Relaxed point defects in CsAuI2Cl (I4/mmm)

Each is one defect in a periodic cell, named by the atoms that it adds and removes. Nearby atoms may have rearranged, and its site needn't be the most stable one. Unless it was free, the lattice is the bulk crystal's, which may come from another functional.

One I vacancy (Au12Cl12Cs12I23, net moment 1 μB), relaxed in r2SCAN+rVV10:
59
Lattice="8.1496 0 11.1012 -12.2244 -12.2244 -16.6518 12.2244 4.0748 -5.5506" pbc="T T T"
Cl -0.132 -7.941 -18.957
I -5.996 -10.317 -16.914
Au 0.032 -8.132 -16.647
I 2.213 -5.976 -16.574
Cl 0.202 -8.335 -14.34
Cs -4.283 -8.369 -13.896
Cs 3.918 -8.327 -13.831
Cl 3.897 -3.836 -13.398
I -1.861 -6.244 -11.418
I 6.487 -6.17 -11.44
I -1.89 -10.011 -11.169
Au -8.121 -8.144 -11.098
Au 0.015 -8.116 -11.117
Au 8.133 -8.145 -11.105
I 1.913 -6.211 -11.068
Au 4.069 -4.02 -11.087
I 6.27 -1.89 -11.092
I -6.241 -10.017 -10.802
Cl 4.287 -4.231 -8.785
Cs -3.922 -7.862 -8.407
Cs 4.364 -7.886 -8.354
Cs -0.211 -4.261 -8.334
Cs 8.045 -4.291 -8.307
Cl 7.926 0.135 -7.859
Cl -0.445 -8.331 -7.845
I 2.196 -2.206 -5.857
I 10.381 -2.197 -5.856
Au -0.296 -8.431 -5.552
I 2.137 -6.013 -5.552
Au 4.052 -4.111 -5.551
I 5.967 -2.198 -5.557
Au -4.042 -4.088 -5.535
Au 8.143 -0.016 -5.547
I 10.209 2.049 -5.541
I -2.175 -5.995 -5.295
I 5.956 -5.967 -5.24
Cl -0.244 -8.63 -3.261
Cl 8.292 -0.229 -3.235
Cs 8.371 -3.855 -2.772
Cs 12.083 -0.153 -2.787
Cs 3.886 -0.11 -2.804
Cs 0.262 -3.779 -2.745
Cl 3.905 -3.84 -2.327
I 14.454 1.884 -0.252
I 1.919 -6.23 -0.074
Au 4.097 -4.057 -0.026
I 6.26 -1.879 -0.013
Au 8.135 0.037 -0.002
I 10.032 1.932 -0.021
I 10.025 -1.838 0.276
I 1.972 -1.627 0.326
Cl 4.261 -4.233 2.287
Cs 12.424 0.205 2.766
Cs 4.353 0.12 2.866
Cl 7.985 0.167 3.248
I 6.018 -2.205 5.606
Au 8.189 0.013 5.557
I 14.114 2.238 5.862
Cl 8.383 -0.136 7.866
